Relaxed structures from a DFT study of the reaction OH* + MeSO3H → O3SMe* + H2O (surface group's replacement) on hydroxylated α-Al2O3(0001), with 15.3 bridging OH per nm²

They can include metastable forms and reference structures, such as a clean host or a free molecule. Learned potentials proposed many of the starting structures, and made any amorphous part.

A slab (Al49CH25O87S), relaxed in r2SCAN+rVV10 with the first 35 atoms held:
163
Lattice="12.5758 0 0 -6.2879 10.891 0 0 0 25" pbc="T T F"
Al 0.001 0 6
Al 8.085 1.556 6
Al 3.594 3.112 6
Al -0.897 4.668 6
Al 7.187 6.224 6
Al 2.696 7.78 6
Al -1.796 9.335 6
O 11.002 0.59 6.137
O 1.299 1.069 6.137
O 3.871 1.453 6.137
O 6.511 2.146 6.137
O 9.383 2.625 6.137
O -0.621 3.009 6.137
O 2.019 3.702 6.137
O 4.892 4.181 6.137
O 7.464 4.565 6.137
O -2.472 5.258 6.137
O 0.401 5.737 6.137
O 2.972 6.121 6.137
O 5.612 6.814 6.137
O -4.091 7.293 6.137
O -1.519 7.677 6.137
O 1.121 8.369 6.137
O 3.994 8.848 6.137
O 6.565 9.233 6.137
O -3.37 9.925 6.137
O -0.498 10.404 6.137
O 2.074 10.788 6.137
Al 5.39 1.038 7.002
Al 0.899 2.594 7.002
Al 8.984 4.149 7.002
Al 4.492 5.705 7.002
Al 0.001 7.261 7.002
Al -4.49 8.817 7.002
Al 3.594 10.373 7.002
Al 2.695 0.517 7.281
Al 10.78 2.074 7.282
Al 6.292 3.631 7.279
Al 1.795 5.189 7.279
Al -2.694 6.743 7.28
Al 5.39 8.299 7.283
Al 0.9 9.854 7.281
O 4.276 0.066 8.28
O 6.79 0.559 8.278
O 9.6 0.932 8.279
O -0.213 1.621 8.283
O 2.298 2.118 8.28
O 5.109 2.49 8.277
O 7.869 3.176 8.281
O 10.382 3.669 8.276
O 0.617 4.044 8.282
O 3.377 4.733 8.279
O 5.889 5.226 8.28
O 8.698 5.599 8.278
O -1.117 6.29 8.274
O 1.401 6.782 8.277
O 4.206 7.153 8.284
O 6.969 7.845 8.281
O -3.094 8.34 8.277
O -0.285 8.713 8.277
O 2.481 9.4 8.28
O 4.993 9.893 8.281
O -4.774 10.27 8.28
Al 3.599 3.112 9.129
Al -0.903 4.669 9.148
Al 0.002 -0.001 9.156
Al 8.09 1.553 9.154
Al 7.189 6.222 9.153
Al 2.693 7.78 9.157
Al -1.798 9.335 9.153
Al 5.397 1.03 9.609
Al 0.896 2.596 9.616
Al 8.98 4.147 9.613
Al 4.493 5.709 9.607
Al -0.007 7.272 9.606
Al -4.493 8.817 9.614
Al 3.594 10.37 9.617
O 3.866 1.669 10.449
O 0.196 5.634 10.439
O 8.362 0.118 10.465
O 11.189 0.478 10.472
O 1.118 0.969 10.473
O 6.696 2.033 10.467
O 9.199 2.517 10.467
O -0.62 3.232 10.466
O 2.214 3.605 10.484
O 4.706 4.074 10.471
O 7.46 4.787 10.464
O -2.291 5.141 10.463
O 2.971 6.324 10.477
O 5.796 6.7 10.469
O 8.299 7.185 10.464
O -1.525 7.902 10.458
O 1.311 8.256 10.458
O 3.81 8.734 10.472
O 6.567 9.459 10.468
O -3.187 9.814 10.469
O -0.682 10.296 10.466
Al 2.695 0.509 11.4
Al 10.782 2.073 11.396
Al 6.306 3.627 11.397
Al 1.741 5.207 11.356
Al -2.692 6.737 11.388
Al 5.396 8.297 11.396
Al 0.903 9.847 11.392
Al 12.554 0.022 11.732
Al 8.066 1.571 11.727
Al 3.603 3.083 11.667
Al -0.919 4.681 11.725
Al 7.17 6.244 11.726
Al 2.677 7.792 11.74
Al -1.816 9.351 11.726
O 6.935 0.442 12.605
O 9.607 1.098 12.571
O -0.418 1.546 12.632
O 2.463 2.032 12.606
O 5.119 2.657 12.56
O 7.665 3.096 12.625
O -2.042 3.555 12.611
O 0.639 4.244 12.572
O 3.286 4.676 12.645
O 6.027 5.116 12.601
H 4.035 5.322 12.602
O 8.706 5.762 12.565
O -1.324 6.209 12.61
O 1.551 6.652 12.561
H -0.577 6.83 12.64
O 4.224 7.305 12.571
O 6.767 7.764 12.626
O -2.948 8.222 12.604
O -0.275 8.873 12.564
O 2.272 9.315 12.629
O 5.14 9.777 12.61
O -4.766 10.449 12.577
O -2.22 10.876 12.622
H 4.826 0.592 12.656
H 0.328 2.17 12.652
H 8.417 3.712 12.657
H 7.525 8.373 12.656
H 3.023 9.931 12.661
H -2.579 7.946 13.447
H 7.295 0.169 13.452
H 9.771 1.342 13.481
H 2.817 1.801 13.469
H 5.261 2.845 13.489
H -1.667 3.296 13.456
H 0.735 4.589 13.479
H 6.356 4.856 13.465
H 8.884 5.986 13.478
H 1.604 6.44 13.504
H 4.369 7.525 13.492
H -0.099 9.084 13.481
H 5.503 9.499 13.454
H -4.589 10.68 13.488
H 3.172 4.416 13.682
O 3.212 3.957 14.975
O 1.239 5.37 15.019
H 0.789 2.635 15.395
S 2.128 4.531 15.839
C 1.158 3.119 16.3
H 1.792 2.442 16.871
H 0.33 3.467 16.915
O 2.626 5.143 17.035

A slab (Al49CH23O86S), relaxed in r2SCAN+rVV10 with the first 35 atoms held:
160
Lattice="12.5758 0 0 -6.2879 10.891 0 0 0 25" pbc="T T F"
Al 0.001 0 6
Al 8.085 1.556 6
Al 3.594 3.112 6
Al -0.897 4.668 6
Al 7.187 6.224 6
Al 2.696 7.78 6
Al -1.796 9.335 6
O 11.002 0.59 6.137
O 1.299 1.069 6.137
O 3.871 1.453 6.137
O 6.511 2.146 6.137
O 9.383 2.625 6.137
O -0.621 3.009 6.137
O 2.019 3.702 6.137
O 4.892 4.181 6.137
O 7.464 4.565 6.137
O -2.472 5.258 6.137
O 0.401 5.737 6.137
O 2.972 6.121 6.137
O 5.612 6.814 6.137
O -4.091 7.293 6.137
O -1.519 7.677 6.137
O 1.121 8.369 6.137
O 3.994 8.848 6.137
O 6.565 9.233 6.137
O -3.37 9.925 6.137
O -0.498 10.404 6.137
O 2.074 10.789 6.137
Al 5.391 1.038 7.002
Al 0.899 2.594 7.002
Al 8.984 4.149 7.002
Al 4.492 5.705 7.002
Al 0.001 7.261 7.002
Al -4.491 8.817 7.002
Al 3.594 10.373 7.002
Al 2.695 0.518 7.283
Al 10.78 2.073 7.281
Al 6.291 3.63 7.281
Al 1.797 5.187 7.28
Al -2.695 6.743 7.277
Al 5.39 8.299 7.284
Al 0.9 9.855 7.279
O 4.277 0.069 8.28
O 6.789 0.559 8.276
O 9.6 0.931 8.277
O -0.213 1.621 8.28
O 2.297 2.123 8.29
O 5.11 2.494 8.285
O 7.869 3.174 8.279
O 10.38 3.669 8.271
O 0.621 4.045 8.287
O 3.378 4.728 8.287
O 5.887 5.221 8.284
O 8.697 5.598 8.273
O -1.12 6.291 8.268
O 1.401 6.781 8.277
O 4.204 7.149 8.285
O 6.969 7.843 8.279
O -3.092 8.341 8.274
O -0.284 8.714 8.276
O 2.478 9.4 8.276
O 4.994 9.893 8.277
O -4.774 10.27 8.278
Al -0.909 4.666 9.139
Al 7.189 6.221 9.149
Al -1.799 9.338 9.15
Al 0.002 -0.001 9.158
Al 8.09 1.55 9.153
Al 3.603 3.109 9.151
Al 2.694 7.784 9.156
Al 5.397 1.034 9.615
Al 0.896 2.592 9.62
Al 8.976 4.142 9.609
Al 4.493 5.704 9.616
Al -0.009 7.279 9.594
Al -4.492 8.82 9.611
Al 3.596 10.367 9.614
O 0.174 5.639 10.422
O 8.364 0.113 10.461
O 11.191 0.474 10.465
O 1.118 0.968 10.472
O 3.866 1.676 10.455
O 6.701 2.033 10.465
O 9.2 2.514 10.463
O -0.63 3.231 10.452
O 2.225 3.616 10.516
O 4.692 4.088 10.513
O 7.464 4.786 10.461
O -2.298 5.14 10.459
O 2.964 6.301 10.48
O 5.802 6.695 10.471
O 8.309 7.185 10.452
O -1.519 7.903 10.454
O 1.315 8.241 10.461
O 3.808 8.729 10.455
O 6.569 9.459 10.461
O -3.182 9.814 10.464
O -0.673 10.294 10.463
Al 1.698 5.21 11.305
Al 2.697 0.507 11.403
Al 10.782 2.063 11.387
Al 6.305 3.63 11.402
Al -2.687 6.744 11.378
Al 5.402 8.302 11.4
Al 0.92 9.833 11.389
Al 12.555 0.013 11.739
Al 8.066 1.565 11.725
Al 3.607 3.088 11.723
Al -0.945 4.676 11.717
Al 7.194 6.252 11.714
Al 2.715 7.769 11.74
Al -1.805 9.354 11.718
O 5.149 2.634 12.543
O 0.621 4.226 12.51
O 6.95 0.424 12.609
O 9.608 1.094 12.564
O -0.422 1.543 12.623
O 2.459 1.995 12.603
H 0.331 2.157 12.644
O 7.679 3.098 12.626
O -2.049 3.547 12.612
H 8.448 3.692 12.646
O 6.071 5.126 12.62
O 8.726 5.765 12.56
O -1.318 6.21 12.606
H 4.521 6.437 12.638
O 1.578 6.614 12.55
H -0.578 6.84 12.616
O 4.258 7.366 12.588
O 6.798 7.772 12.606
O -2.936 8.224 12.595
H 7.546 8.391 12.635
O -0.267 8.86 12.567
O 2.284 9.29 12.622
O 5.124 9.776 12.586
O -4.763 10.435 12.572
O -2.209 10.868 12.62
H 4.825 0.598 12.655
H 3.046 9.893 12.664
O 3.292 4.567 12.941
H 7.335 0.156 13.447
H -1.659 3.273 13.446
H 0.795 4.411 13.444
H 6.506 4.794 13.411
H -2.567 7.952 13.438
H 5.386 9.422 13.439
H 9.782 1.334 13.474
H 2.794 1.783 13.481
H 5.231 2.772 13.489
H 8.895 6.021 13.466
H 1.588 6.403 13.486
H -0.114 9.14 13.469
H -4.596 10.667 13.485
S 3.166 4.471 14.457
H 5.175 5.665 14.839
H 3.761 6.732 14.78
O 3.716 3.222 14.935
O 1.8 4.773 14.858
C 4.137 5.777 15.137
H 4.024 5.678 16.215

A slab (Al49CH23O86S), relaxed in r2SCAN+rVV10 with the first 35 atoms held:
160
Lattice="12.5758 0 0 -6.2879 10.891 0 0 0 25" pbc="T T F"
Al 0.001 0 6
Al 8.085 1.556 6
Al 3.594 3.112 6
Al -0.897 4.668 6
Al 7.187 6.224 6
Al 2.696 7.78 6
Al -1.796 9.335 6
O 11.002 0.59 6.137
O 1.299 1.069 6.137
O 3.871 1.453 6.137
O 6.511 2.146 6.137
O 9.383 2.625 6.137
O -0.621 3.009 6.137
O 2.019 3.702 6.137
O 4.892 4.181 6.137
O 7.464 4.565 6.137
O -2.472 5.258 6.137
O 0.401 5.737 6.137
O 2.972 6.121 6.137
O 5.612 6.814 6.137
O -4.091 7.293 6.137
O -1.519 7.677 6.137
O 1.121 8.369 6.137
O 3.994 8.848 6.137
O 6.565 9.233 6.137
O -3.37 9.925 6.137
O -0.498 10.404 6.137
O 2.074 10.789 6.137
Al 5.391 1.038 7.002
Al 0.899 2.594 7.002
Al 8.984 4.149 7.002
Al 4.492 5.705 7.002
Al 0.001 7.261 7.002
Al -4.491 8.817 7.002
Al 3.594 10.373 7.002
Al 2.694 0.518 7.284
Al 10.781 2.072 7.281
Al 6.289 3.631 7.281
Al 1.798 5.187 7.281
Al -2.695 6.743 7.276
Al 5.39 8.3 7.284
Al 0.9 9.854 7.279
O 4.277 0.069 8.28
O 6.788 0.56 8.28
O 9.597 0.931 8.278
O -0.213 1.621 8.28
O 2.3 2.122 8.295
O 5.109 2.494 8.288
O 7.869 3.175 8.278
O 10.382 3.667 8.272
O 0.623 4.043 8.286
O 3.379 4.728 8.286
O 5.886 5.221 8.283
O 8.699 5.598 8.271
O -1.118 6.289 8.268
O 1.401 6.782 8.276
O 4.204 7.152 8.282
O 6.97 7.843 8.277
O -3.092 8.34 8.271
O -0.285 8.715 8.275
O 2.477 9.402 8.279
O 4.992 9.894 8.277
O -4.774 10.268 8.277
Al 8.088 1.553 9.149
Al -0.903 4.664 9.137
Al 7.188 6.221 9.147
Al -1.802 9.337 9.145
Al 3.602 3.115 9.163
Al 2.695 7.782 9.158
Al -6.286 10.889 9.158
Al 5.396 1.037 9.613
Al 0.906 2.588 9.625
Al 8.978 4.145 9.605
Al 4.493 5.707 9.617
Al -0.006 7.274 9.593
Al -4.498 8.817 9.609
Al 3.593 10.367 9.615
O 7.468 4.795 10.449
O 0.181 5.634 10.424
O 8.314 7.184 10.449
O -1.521 7.894 10.45
O 8.355 0.122 10.469
O 11.186 0.474 10.466
O 1.115 0.957 10.466
O 3.876 1.663 10.468
O 6.695 2.042 10.474
O 9.206 2.515 10.456
O -0.619 3.228 10.46
O 2.227 3.615 10.521
O 4.685 4.089 10.518
O -2.292 5.133 10.456
O 2.968 6.306 10.475
O 5.803 6.706 10.461
O 1.312 8.246 10.454
O 3.802 8.733 10.46
O 6.563 9.456 10.46
O -3.184 9.804 10.462
O -0.681 10.295 10.469
Al 1.711 5.212 11.311
Al 2.694 0.492 11.408
Al 10.787 2.06 11.389
Al 6.306 3.668 11.403
Al -2.684 6.727 11.377
Al 5.393 8.299 11.408
Al 0.908 9.837 11.374
Al 12.553 0.005 11.738
Al 8.078 1.59 11.711
Al 3.629 3.062 11.745
Al -0.938 4.667 11.712
Al 7.201 6.271 11.711
Al 2.707 7.781 11.746
Al -1.818 9.315 11.71
O 1.578 6.622 12.543
O -0.263 8.872 12.55
O 6.897 0.491 12.623
O 9.597 1.095 12.569
O -0.421 1.536 12.624
O 2.458 1.963 12.558
H 0.333 2.149 12.648
O 5.175 2.762 12.632
O 7.69 3.119 12.607
O -2.044 3.541 12.61
H 8.449 3.726 12.64
O 0.62 4.238 12.552
O 6.047 5.172 12.57
O 8.726 5.752 12.552
O -1.31 6.199 12.604
H 4.507 6.435 12.638
H -0.556 6.811 12.616
O 4.245 7.367 12.605
O 6.797 7.783 12.604
O -2.94 8.192 12.593
H 7.53 8.418 12.636
O 2.261 9.321 12.611
O 5.112 9.777 12.583
O -4.77 10.417 12.572
O -2.238 10.801 12.645
H 4.862 0.421 12.708
H 3.027 9.919 12.658
H 5.61 1.946 12.895
O 3.266 4.508 12.966
H -1.649 3.269 13.443
H 0.713 4.579 13.45
H 6.352 4.835 13.414
H -2.578 7.93 13.441
H 5.355 9.429 13.444
H 7.284 0.199 13.455
H 9.767 1.35 13.475
H 2.635 1.885 13.503
H 8.891 5.998 13.462
H 1.724 6.396 13.474
H -0.074 9.047 13.471
H -4.591 10.657 13.482
S 3.067 4.416 14.475
O 1.962 5.29 14.849
H 4.733 6.073 14.769
O 2.965 3.057 14.946
H 5.327 4.388 15.061
C 4.517 5.1 15.207
H 4.289 5.192 16.268

A slab (Al49CH23O86S), relaxed in r2SCAN+rVV10 with the first 35 atoms held:
160
Lattice="12.5758 0 0 -6.2879 10.891 0 0 0 25" pbc="T T F"
Al 0.001 0 6
Al 8.085 1.556 6
Al 3.594 3.112 6
Al -0.897 4.668 6
Al 7.187 6.224 6
Al 2.696 7.78 6
Al -1.796 9.335 6
O 11.002 0.59 6.137
O 1.299 1.069 6.137
O 3.871 1.453 6.137
O 6.511 2.146 6.137
O 9.383 2.625 6.137
O -0.621 3.009 6.137
O 2.019 3.702 6.137
O 4.892 4.181 6.137
O 7.464 4.565 6.137
O -2.472 5.258 6.137
O 0.401 5.737 6.137
O 2.972 6.121 6.137
O 5.612 6.814 6.137
O -4.091 7.293 6.137
O -1.519 7.677 6.137
O 1.121 8.369 6.137
O 3.994 8.848 6.137
O 6.565 9.233 6.137
O -3.37 9.925 6.137
O -0.498 10.404 6.137
O 2.074 10.789 6.137
Al 5.391 1.038 7.002
Al 0.899 2.594 7.002
Al 8.984 4.149 7.002
Al 4.492 5.705 7.002
Al 0.001 7.261 7.002
Al -4.491 8.817 7.002
Al 3.594 10.373 7.002
Al 2.695 0.518 7.277
Al 10.779 2.075 7.28
Al 6.29 3.632 7.281
Al 1.797 5.187 7.281
Al -2.695 6.742 7.281
Al 5.391 8.298 7.283
Al 0.899 9.856 7.281
O 4.278 0.065 8.276
O 6.792 0.561 8.277
O 9.598 0.933 8.278
O -0.216 1.619 8.278
O 2.299 2.109 8.267
O 5.109 2.487 8.275
O 7.87 3.179 8.279
O 10.382 3.672 8.275
O 0.615 4.047 8.277
O 3.374 4.737 8.286
O 5.889 5.227 8.273
O 8.7 5.602 8.278
O -1.11 6.29 8.283
O 1.4 6.789 8.286
O 4.2 7.152 8.291
O 6.97 7.845 8.276
O -3.089 8.339 8.275
O -0.277 8.713 8.285
O 2.472 9.401 8.288
O 4.989 9.893 8.278
O -4.775 10.267 8.276
Al 3.598 3.102 9.141
Al 7.184 6.223 9.149
Al -1.795 9.337 9.145
Al 8.089 1.559 9.151
Al -0.899 4.664 9.151
Al 2.693 7.785 9.163
Al 6.289 10.884 9.155
Al 5.395 1.04 9.61
Al 0.888 2.577 9.598
Al 8.983 4.156 9.612
Al 4.486 5.708 9.62
Al -0.001 7.268 9.614
Al -4.495 8.819 9.61
Al 3.594 10.378 9.615
O 2.212 3.556 10.43
O 8.363 0.127 10.464
O 11.188 0.484 10.466
O 1.114 0.959 10.459
O 3.877 1.671 10.461
O 6.699 2.038 10.468
O 9.204 2.528 10.465
O -0.617 3.242 10.453
O 4.71 4.071 10.455
O 7.464 4.792 10.461
O -2.278 5.153 10.465
O 0.232 5.652 10.478
O 2.927 6.342 10.503
O 5.8 6.704 10.454
O 8.301 7.189 10.457
O -1.519 7.905 10.463
O 1.297 8.243 10.524
O 3.802 8.74 10.459
O 6.564 9.458 10.46
O -3.184 9.818 10.459
O -0.677 10.304 10.462
Al 1.807 5.095 11.323
Al 2.695 0.52 11.39
Al 10.791 2.088 11.391
Al 6.296 3.636 11.392
Al -2.701 6.746 11.382
Al 5.403 8.303 11.4
Al 0.904 9.869 11.394
Al 12.556 0.025 11.729
Al 8.072 1.591 11.722
Al 3.592 3.12 11.713
Al -0.907 4.707 11.731
Al 7.164 6.249 11.72
Al 2.705 7.822 11.748
Al -1.823 9.362 11.706
O 0.645 4.273 12.531
O 4.247 7.34 12.511
O 6.947 0.457 12.618
H 4.81 0.618 12.65
O 9.611 1.118 12.571
O -0.412 1.556 12.618
O 2.439 2.012 12.583
H 0.344 2.167 12.644
O 5.12 2.659 12.571
O 7.665 3.108 12.625
O -2.025 3.572 12.613
O 3.161 4.661 12.558
O 6.027 5.122 12.591
H 3.907 5.281 12.605
O 8.707 5.768 12.559
O -1.329 6.234 12.623
H -0.619 6.893 12.645
O 6.779 7.772 12.618
O -2.954 8.236 12.592
H 7.534 8.383 12.643
O -0.288 8.906 12.589
O 2.289 9.354 12.624
O 5.134 9.793 12.594
H 3.048 9.964 12.642
O -4.764 10.442 12.562
O -2.218 10.879 12.624
H 8.409 3.732 12.654
O 1.633 6.792 12.968
H 7.368 0.19 13.438
H -1.634 3.306 13.449
H -2.599 7.962 13.44
H -0.228 9.324 13.448
H 9.781 1.379 13.476
H 2.754 1.779 13.459
H 5.277 2.911 13.481
H 0.842 4.499 13.457
H 6.353 4.877 13.459
H 8.878 5.997 13.471
H 4.321 7.312 13.47
H 5.433 9.488 13.453
H -4.593 10.662 13.477
S 1.827 6.598 14.474
O 1.208 5.359 14.892
O 3.193 6.807 14.892
H 1.286 8.841 14.872
H -0.163 7.759 14.96
C 0.884 7.893 15.222
H 1.026 7.781 16.295

A slab (Al49CH23O86S), relaxed in r2SCAN+rVV10 with the first 35 atoms held:
160
Lattice="12.5758 0 0 -6.2879 10.891 0 0 0 25" pbc="T T F"
Al 0.001 0 6
Al 8.085 1.556 6
Al 3.594 3.112 6
Al -0.897 4.668 6
Al 7.187 6.224 6
Al 2.696 7.78 6
Al -1.796 9.335 6
O 11.002 0.59 6.137
O 1.299 1.069 6.137
O 3.871 1.453 6.137
O 6.511 2.146 6.137
O 9.383 2.625 6.137
O -0.621 3.009 6.137
O 2.019 3.702 6.137
O 4.892 4.181 6.137
O 7.464 4.565 6.137
O -2.472 5.258 6.137
O 0.401 5.737 6.137
O 2.972 6.121 6.137
O 5.612 6.814 6.137
O -4.091 7.293 6.137
O -1.519 7.677 6.137
O 1.121 8.369 6.137
O 3.994 8.848 6.137
O 6.565 9.233 6.137
O -3.37 9.925 6.137
O -0.498 10.404 6.137
O 2.074 10.788 6.137
Al 5.39 1.038 7.002
Al 0.899 2.594 7.002
Al 8.984 4.149 7.002
Al 4.492 5.705 7.002
Al 0.001 7.261 7.002
Al -4.49 8.817 7.002
Al 3.594 10.373 7.002
Al 2.695 0.518 7.283
Al 10.78 2.072 7.281
Al 6.291 3.63 7.281
Al 1.797 5.187 7.28
Al -2.696 6.743 7.277
Al 5.39 8.3 7.284
Al 0.9 9.855 7.279
O 4.277 0.069 8.28
O 6.789 0.559 8.277
O 9.599 0.931 8.277
O -0.213 1.621 8.28
O 2.297 2.123 8.291
O 5.11 2.494 8.285
O 7.869 3.174 8.28
O 10.38 3.668 8.272
O 0.621 4.045 8.287
O 3.379 4.727 8.287
O 5.887 5.221 8.285
O 8.697 5.598 8.273
O -1.12 6.291 8.268
O 1.401 6.781 8.277
O 4.204 7.149 8.285
O 6.969 7.843 8.279
O -3.092 8.341 8.274
O -0.284 8.714 8.276
O 2.478 9.4 8.276
O 4.993 9.893 8.277
O -4.774 10.27 8.278
Al -0.909 4.666 9.139
Al 7.189 6.221 9.148
Al -1.799 9.339 9.15
Al 0.002 -0.001 9.158
Al 8.09 1.55 9.153
Al 3.603 3.109 9.152
Al 2.694 7.784 9.156
Al 5.396 1.034 9.616
Al 0.896 2.592 9.621
Al 8.976 4.142 9.61
Al 4.493 5.704 9.616
Al -0.009 7.28 9.594
Al -4.492 8.82 9.611
Al 3.596 10.366 9.615
O 0.173 5.639 10.422
O 8.364 0.113 10.461
O 11.19 0.473 10.466
O 1.117 0.968 10.472
O 3.866 1.676 10.455
O 6.701 2.033 10.466
O 9.2 2.514 10.464
O -0.63 3.231 10.453
O 2.224 3.617 10.517
O 4.691 4.088 10.515
O 7.464 4.785 10.461
O -2.298 5.14 10.459
O 2.964 6.301 10.48
O 5.802 6.695 10.471
O 8.309 7.185 10.451
O -1.52 7.903 10.454
O 1.315 8.241 10.461
O 3.808 8.729 10.456
O 6.569 9.459 10.461
O -3.182 9.813 10.464
O -0.674 10.294 10.464
Al 1.697 5.212 11.303
Al 2.697 0.506 11.404
Al 10.782 2.063 11.388
Al 6.305 3.631 11.403
Al -2.687 6.744 11.378
Al 5.402 8.302 11.401
Al 0.92 9.833 11.389
Al 12.555 0.012 11.739
Al 8.065 1.565 11.726
Al 3.606 3.088 11.725
Al -0.946 4.675 11.717
Al 7.194 6.253 11.713
Al 2.715 7.769 11.741
Al -1.805 9.354 11.718
O 5.149 2.633 12.544
O 0.621 4.227 12.512
O 6.95 0.424 12.61
O 9.608 1.094 12.565
O -0.422 1.543 12.624
O 2.456 1.993 12.599
H 0.331 2.157 12.644
O 7.678 3.098 12.627
O 10.526 3.547 12.612
H 8.447 3.692 12.647
O 6.07 5.127 12.617
O 8.725 5.765 12.56
O -1.318 6.21 12.606
H 4.523 6.436 12.637
O 1.579 6.613 12.55
H -0.577 6.838 12.618
O 4.258 7.364 12.591
O 6.798 7.773 12.605
O -2.936 8.223 12.596
H 7.545 8.392 12.635
O -0.266 8.859 12.566
O 2.284 9.29 12.622
O 5.124 9.776 12.586
O -4.764 10.433 12.572
O -2.21 10.867 12.62
H 4.824 0.597 12.656
H 3.046 9.892 12.664
O 3.295 4.562 12.949
H 7.337 0.154 13.446
H -1.66 3.274 13.447
H 0.787 4.43 13.443
H 6.505 4.8 13.41
H -2.567 7.952 13.439
H 5.386 9.422 13.439
H 9.783 1.331 13.475
H 2.78 1.794 13.484
H 5.24 2.759 13.491
H 8.895 6.022 13.466
H 1.603 6.397 13.486
H -0.112 9.135 13.469
H -4.595 10.666 13.485
S 3.155 4.465 14.462
H 3.888 6.692 14.75
O 3.648 3.193 14.941
O 1.801 4.827 14.855
H 5.219 5.529 14.921
C 4.178 5.725 15.155
H 4.002 5.671 16.228

A slab (Al49CH23O86S), relaxed in r2SCAN+rVV10 with the first 35 atoms held:
160
Lattice="12.5758 0 0 -6.2879 10.891 0 0 0 25" pbc="T T F"
Al 0.001 0 6
Al 8.085 1.556 6
Al 3.594 3.112 6
Al -0.897 4.668 6
Al 7.187 6.224 6
Al 2.696 7.78 6
Al -1.796 9.335 6
O 11.002 0.59 6.137
O 1.299 1.069 6.137
O 3.871 1.453 6.137
O 6.511 2.146 6.137
O 9.383 2.625 6.137
O -0.621 3.009 6.137
O 2.019 3.702 6.137
O 4.892 4.181 6.137
O 7.464 4.565 6.137
O -2.472 5.258 6.137
O 0.401 5.737 6.137
O 2.972 6.121 6.137
O 5.612 6.814 6.137
O -4.091 7.293 6.137
O -1.519 7.677 6.137
O 1.121 8.369 6.137
O 3.994 8.848 6.137
O 6.565 9.233 6.137
O -3.37 9.925 6.137
O -0.498 10.404 6.137
O 2.074 10.788 6.137
Al 5.39 1.038 7.002
Al 0.899 2.594 7.002
Al 8.984 4.149 7.002
Al 4.492 5.705 7.002
Al 0.001 7.261 7.002
Al -4.49 8.817 7.002
Al 3.594 10.373 7.002
Al 2.695 0.518 7.284
Al 10.779 2.073 7.281
Al 6.291 3.631 7.282
Al 1.798 5.188 7.28
Al -2.697 6.742 7.278
Al 5.391 8.298 7.283
Al 0.901 9.855 7.279
O 4.276 0.071 8.283
O 6.79 0.558 8.276
O 9.601 0.929 8.276
O -0.212 1.622 8.281
O 2.3 2.125 8.298
O 5.109 2.493 8.286
O 7.87 3.172 8.276
O 10.382 3.668 8.272
O 0.622 4.044 8.29
O 3.374 4.727 8.289
O 5.884 5.22 8.283
O 8.697 5.599 8.273
O -1.121 6.291 8.268
O 1.399 6.781 8.275
O 4.202 7.151 8.279
O 6.972 7.844 8.276
O -3.092 8.341 8.275
O -0.286 8.714 8.276
O 2.481 9.4 8.277
O 4.993 9.892 8.278
O -4.772 10.272 8.278
Al -0.911 4.668 9.14
Al 8.091 1.55 9.152
Al 3.607 3.114 9.16
Al 7.188 6.221 9.155
Al 2.692 7.781 9.151
Al -1.799 9.337 9.15
Al -6.285 10.889 9.153
Al 5.401 1.034 9.614
Al 0.896 2.596 9.621
Al 8.975 4.142 9.611
Al 4.493 5.709 9.617
Al -0.012 7.28 9.595
Al -4.493 8.81 9.61
Al 3.596 10.365 9.615
O 0.173 5.638 10.42
O 5.804 6.71 10.446
O 8.365 0.112 10.46
O 11.192 0.473 10.467
O 1.119 0.969 10.469
O 3.877 1.677 10.471
O 6.698 2.033 10.463
O 9.204 2.511 10.458
O -0.625 3.23 10.462
O 2.217 3.611 10.544
O 4.674 4.086 10.513
O 7.464 4.782 10.451
O -2.296 5.138 10.459
O 2.962 6.309 10.471
O 8.305 7.183 10.458
O -1.523 7.9 10.457
O 1.314 8.25 10.451
O 3.813 8.725 10.463
O 6.571 9.46 10.457
O -3.182 9.81 10.462
O -0.678 10.293 10.465
Al 1.696 5.222 11.302
Al 2.697 0.499 11.373
Al 10.779 2.063 11.391
Al 6.305 3.641 11.402
Al -2.697 6.737 11.388
Al 5.411 8.295 11.391
Al 0.916 9.836 11.386
Al 12.557 0.015 11.729
Al 8.066 1.572 11.72
Al 3.604 3.087 11.744
Al -0.947 4.675 11.718
Al 7.179 6.228 11.732
Al 2.707 7.776 11.732
Al -1.807 9.343 11.722
O 0.62 4.237 12.541
O 8.723 5.754 12.547
O 1.566 6.63 12.523
O 4.256 7.301 12.54
O 6.944 0.426 12.6
O 9.606 1.09 12.565
O -0.418 1.539 12.627
O 2.479 1.961 12.628
O 5.144 2.648 12.593
O 7.662 3.085 12.609
O -2.046 3.543 12.614
O 6.077 5.095 12.595
O -1.317 6.209 12.608
H -0.577 6.838 12.612
O 6.78 7.763 12.609
O -2.942 8.222 12.601
H 7.538 8.369 12.641
O -0.266 8.859 12.563
O 2.28 9.293 12.624
O 5.14 9.776 12.597
O -4.759 10.427 12.557
O -2.203 10.867 12.627
H 4.854 0.573 12.65
H 0.325 2.163 12.655
H 8.386 3.725 12.686
H 5.205 5.502 12.683
H 3.036 9.903 12.665
O 3.257 4.519 12.991
H 7.323 0.162 13.442
H 2.944 1.571 13.373
H 5.449 3.057 13.407
H 0.755 4.547 13.446
H -2.584 7.93 13.443
H 5.471 9.476 13.446
H 9.766 1.348 13.472
H -1.66 3.274 13.451
H 8.835 5.935 13.48
H 1.588 6.44 13.469
H 4.405 7.334 13.487
H -0.101 9.117 13.47
H -4.596 10.644 13.474
S 3.175 4.774 14.485
O 1.838 5.25 14.826
O 4.261 5.607 14.921
H 4.229 2.699 15.032
H 2.431 2.628 15.099
C 3.317 3.218 15.32
H 3.35 3.468 16.379
